Relaxed structures: P-3m1 MgBr2(0001) on Pnnm FeSe2(001)

9 cells of MgBr2(0001) on 4 of FeSe2(001), with [2-1-10] along [210]; the film is strained by +0.2% and −4.0% in the plane and +1.5% along its normal. The learned potential PET-MAD placed the film on the substrate, for up to three pairs of terminations. DFT then relaxed up to 6 Å on each side of the interface, with the rest of the substrate held and the rest of the film rigid, and the same atoms of each slab alone.

The interface (54 Br, 52 Fe, 27 Mg and 104 Se atoms), relaxed in r2SCAN+rVV10:
237
Lattice="9.5407 5.745 0 -9.5407 5.745 0 0 0 53.76" pbc="T T F"
Se 0.958 2.055 6.67
Se -5.728 3.684 6.664
Se -0.958 3.684 6.664
Se 3.812 3.684 6.664
Se -3.813 7.8 6.67
Se 0.958 7.8 6.67
Se 5.728 7.8 6.67
Se -0.958 9.429 6.664
Fe -4.77 5.743 6.959
Fe 0 5.743 6.959
Fe 4.77 5.743 6.959
Fe 0 11.488 6.959
Fe -2.384 2.871 8.453
Fe 2.387 2.871 8.453
Se -8.148 4.964 8.517
Se -3.377 4.964 8.517
Se 1.393 4.964 8.517
Se 6.164 4.964 8.517
Se -6.162 6.523 8.52
Se -1.391 6.523 8.52
Se 3.379 6.523 8.52
Se 8.15 6.523 8.52
Fe -2.384 8.616 8.453
Fe 2.387 8.616 8.453
Se 1.018 2.126 10.25
Se -3.752 7.871 10.25
Se 1.018 7.871 10.25
Se 5.789 7.871 10.25
Se -5.79 3.62 10.25
Se -1.019 3.62 10.25
Se 3.751 3.619 10.25
Fe -9.537 5.744 10.266
Fe -4.767 5.744 10.266
Fe 0.003 5.744 10.266
Fe 4.774 5.744 10.266
Se -1.019 9.364 10.25
Fe -2.385 2.873 12.043
Fe 2.385 2.873 12.043
Se -8.174 4.995 12.043
Se -3.403 4.995 12.043
Se 1.367 4.995 12.043
Se 6.137 4.995 12.043
Se -6.137 6.495 12.043
Se -1.367 6.495 12.043
Se 3.403 6.495 12.043
Se 8.174 6.495 12.043
Fe -2.385 8.617 12.043
Fe 2.385 8.617 12.043
Fe 0 0 13.829
Se 1.018 2.122 13.829
Se -5.788 3.623 13.829
Se -1.018 3.623 13.829
Se 3.752 3.623 13.829
Fe -4.77 5.745 13.829
Fe 0 5.745 13.829
Fe 4.77 5.745 13.829
Se -3.752 7.867 13.829
Se 1.018 7.867 13.829
Se 5.788 7.867 13.829
Se -1.018 9.368 13.829
Fe -2.385 2.873 15.614
Fe 2.385 2.873 15.614
Se -8.174 4.995 15.614
Se -3.403 4.995 15.614
Se 1.367 4.995 15.614
Se 6.137 4.995 15.614
Se -6.137 6.495 15.614
Se -1.367 6.495 15.614
Se 3.403 6.495 15.614
Se 8.174 6.495 15.614
Fe -2.385 8.617 15.614
Fe 2.385 8.617 15.614
Fe 0 0 17.4
Se 1.018 2.122 17.4
Se -5.788 3.623 17.4
Se -1.018 3.623 17.4
Se 3.752 3.623 17.4
Fe -4.77 5.745 17.4
Fe 0 5.745 17.4
Fe 4.77 5.745 17.4
Se -3.752 7.867 17.4
Se 1.018 7.867 17.4
Se 5.788 7.867 17.4
Se -1.018 9.368 17.4
Fe -2.385 2.873 19.186
Fe 2.385 2.873 19.186
Se -8.174 4.995 19.186
Se -3.403 4.995 19.186
Se 1.367 4.995 19.186
Se 6.137 4.995 19.186
Se -6.137 6.495 19.186
Se -1.367 6.495 19.186
Se 3.403 6.495 19.186
Se 8.174 6.495 19.186
Fe -2.385 8.617 19.186
Fe 2.385 8.617 19.186
Fe 0 0 20.972
Se 1.018 2.122 20.972
Se -5.788 3.623 20.972
Se -1.018 3.623 20.972
Se 3.752 3.623 20.972
Fe -4.77 5.745 20.972
Fe 0 5.745 20.972
Fe 4.77 5.745 20.972
Se -3.752 7.867 20.972
Se 1.018 7.867 20.972
Se 5.788 7.867 20.972
Se -1.018 9.368 20.972
Fe -2.385 2.873 22.758
Fe 2.385 2.873 22.758
Se -8.174 4.995 22.758
Se -3.403 4.995 22.758
Se 1.367 4.995 22.758
Se 6.137 4.995 22.758
Se -6.137 6.495 22.758
Se -1.367 6.495 22.758
Se 3.403 6.495 22.758
Se 8.174 6.495 22.758
Fe -2.385 8.617 22.758
Fe 2.385 8.617 22.758
Fe 0.001 0.002 24.516
Se 3.747 3.619 24.549
Fe -4.771 5.743 24.516
Fe 0.001 5.744 24.52
Fe 4.769 5.746 24.52
Se -3.751 7.87 24.538
Se 1.024 7.871 24.549
Se -1.019 9.364 24.538
Se 1.023 2.128 24.551
Se -5.793 3.617 24.551
Se -1.021 3.618 24.55
Se 5.792 7.872 24.55
Se -8.169 4.971 26.273
Se -3.398 4.965 26.27
Se 1.371 4.969 26.284
Se 6.142 4.969 26.268
Se -6.144 6.519 26.273
Se -1.37 6.521 26.268
Se 3.399 6.521 26.284
Se 8.17 6.525 26.271
Fe -2.385 8.617 26.32
Fe -2.385 2.872 26.353
Fe 2.386 2.872 26.356
Fe 2.384 8.618 26.356
Fe 0 0.004 27.845
Fe -4.77 5.74 27.842
Fe -0.007 5.749 27.856
Fe 4.778 5.741 27.855
Se -3.782 7.816 28.108
Se -0.989 9.417 28.11
Se 0.972 2.085 28.169
Se 3.825 3.649 28.162
Se -5.742 3.661 28.17
Se -0.971 3.663 28.169
Se 0.946 7.842 28.163
Se 5.741 7.828 28.169
Br -0.77 1.911 31.506
Br -3.924 3.89 31.498
Br 2.39 3.862 31.529
Br 5.598 5.731 31.489
Br -7.127 5.779 31.486
Br -0.767 5.808 31.489
Br 2.442 7.676 31.53
Br -3.956 7.702 31.592
Br -0.751 9.597 31.595
Mg -2.901 1.938 32.999
Mg -6.064 3.865 33.016
Mg 0.269 3.86 33.017
Mg 3.462 5.764 33.044
Mg -9.249 5.772 33.067
Mg -2.896 5.783 33.062
Mg -6.093 7.691 33.062
Mg 0.307 7.687 33.07
Mg -2.892 9.6 33.1
Br -1.848 3.854 34.544
Br 4.53 7.687 34.542
Br 1.32 1.947 34.571
Br 4.498 3.869 34.592
Br -5.04 5.765 34.574
Br 1.323 5.764 34.57
Br 7.681 5.79 34.578
Br -1.834 7.675 34.602
Br 1.363 9.608 34.58
Br -0.87 1.943 37.832
Br -4.05 3.858 37.832
Br 2.31 3.858 37.832
Br -7.231 5.773 37.832
Br -0.87 5.773 37.832
Br 5.49 5.773 37.832
Br -4.05 7.688 37.832
Br 2.31 7.688 37.832
Br -0.87 9.603 37.832
Mg -2.999 1.944 39.355
Mg -6.18 3.859 39.355
Mg 0.181 3.859 39.355
Mg -9.36 5.774 39.355
Mg -2.999 5.774 39.355
Mg 3.361 5.774 39.355
Mg -6.18 7.689 39.355
Mg 0.181 7.689 39.355
Mg -2.999 9.604 39.355
Br 1.231 1.943 40.877
Br -1.949 3.858 40.877
Br 4.411 3.858 40.877
Br -5.13 5.773 40.877
Br 1.231 5.773 40.877
Br 7.591 5.773 40.877
Br -1.949 7.688 40.877
Br 4.411 7.688 40.877
Br 1.231 9.603 40.877
Br -0.925 1.94 44.161
Br -4.106 3.855 44.161
Br 2.255 3.855 44.161
Br -7.286 5.77 44.161
Br -0.925 5.77 44.161
Br 5.435 5.77 44.161
Br -4.106 7.685 44.161
Br 2.255 7.685 44.161
Br -0.925 9.6 44.161
Mg -3.06 1.942 45.683
Mg -6.24 3.857 45.683
Mg 0.121 3.857 45.683
Mg -9.42 5.772 45.683
Mg -3.06 5.772 45.683
Mg 3.301 5.772 45.683
Mg -6.24 7.687 45.683
Mg 0.121 7.687 45.683
Mg -3.06 9.602 45.683
Br 1.168 1.94 47.212
Br -2.012 3.855 47.212
Br 4.348 3.855 47.212
Br -5.192 5.77 47.212
Br 1.168 5.77 47.212
Br 7.529 5.77 47.212
Br -2.012 7.685 47.212
Br 4.348 7.685 47.212
Br 1.168 9.6 47.212

The strained slab of P-3m1 MgBr2(0001) alone (54 Br and 27 Mg atoms), relaxed in r2SCAN+rVV10:
81
Lattice="9.5407 5.745 0 -9.5407 5.745 0 0 0 28.8" pbc="T T F"
Br -0.803 1.943 6.536
Br -3.981 3.859 6.535
Br 2.377 3.858 6.536
Br -7.164 5.774 6.537
Br -0.802 5.775 6.537
Br 5.557 5.772 6.539
Br -3.983 7.688 6.535
Br 2.379 7.689 6.536
Br -0.803 9.603 6.537
Mg -2.938 1.946 8.065
Mg -6.116 3.862 8.065
Mg 0.241 3.862 8.065
Mg -9.298 5.777 8.066
Mg -2.936 5.776 8.066
Mg 3.422 5.776 8.067
Mg -6.118 7.692 8.066
Mg 0.244 7.692 8.066
Mg -2.938 9.605 8.067
Br 1.29 1.945 9.589
Br -1.89 3.858 9.59
Br 4.471 3.858 9.59
Br -5.068 5.775 9.59
Br 1.289 5.773 9.59
Br 7.652 5.774 9.589
Br -1.887 7.689 9.589
Br 4.47 7.689 9.589
Br 1.292 9.604 9.588
Br -0.886 1.945 12.885
Br -4.066 3.86 12.885
Br 2.294 3.86 12.885
Br -7.247 5.775 12.885
Br -0.886 5.775 12.885
Br 5.475 5.775 12.885
Br -4.066 7.69 12.885
Br 2.294 7.69 12.885
Br -0.886 9.605 12.885
Mg -3.015 1.946 14.408
Mg -6.196 3.861 14.408
Mg 0.165 3.861 14.408
Mg -9.376 5.776 14.408
Mg -3.015 5.776 14.408
Mg 3.345 5.776 14.408
Mg -6.196 7.691 14.408
Mg 0.165 7.691 14.408
Mg -3.015 9.606 14.408
Br 1.215 1.945 15.93
Br -1.965 3.86 15.93
Br 4.395 3.86 15.93
Br -5.146 5.774 15.93
Br 1.215 5.774 15.93
Br 7.575 5.774 15.93
Br -1.965 7.689 15.93
Br 4.395 7.69 15.93
Br 1.215 9.604 15.93
Br -0.941 1.941 19.214
Br -4.122 3.856 19.214
Br 2.239 3.856 19.214
Br -7.302 5.771 19.214
Br -0.941 5.771 19.214
Br 5.419 5.771 19.214
Br -4.121 7.686 19.214
Br 2.239 7.686 19.214
Br -0.941 9.601 19.214
Mg -3.076 1.943 20.736
Mg -6.256 3.858 20.736
Mg 0.105 3.858 20.736
Mg -9.436 5.773 20.736
Mg -3.076 5.773 20.736
Mg 3.285 5.773 20.736
Mg -6.256 7.688 20.736
Mg 0.105 7.688 20.736
Mg -3.076 9.603 20.736
Br 1.152 1.941 22.265
Br -2.028 3.856 22.265
Br 4.333 3.856 22.265
Br -5.208 5.771 22.265
Br 1.152 5.771 22.265
Br 7.513 5.771 22.265
Br -2.028 7.686 22.265
Br 4.333 7.686 22.265
Br 1.152 9.601 22.265
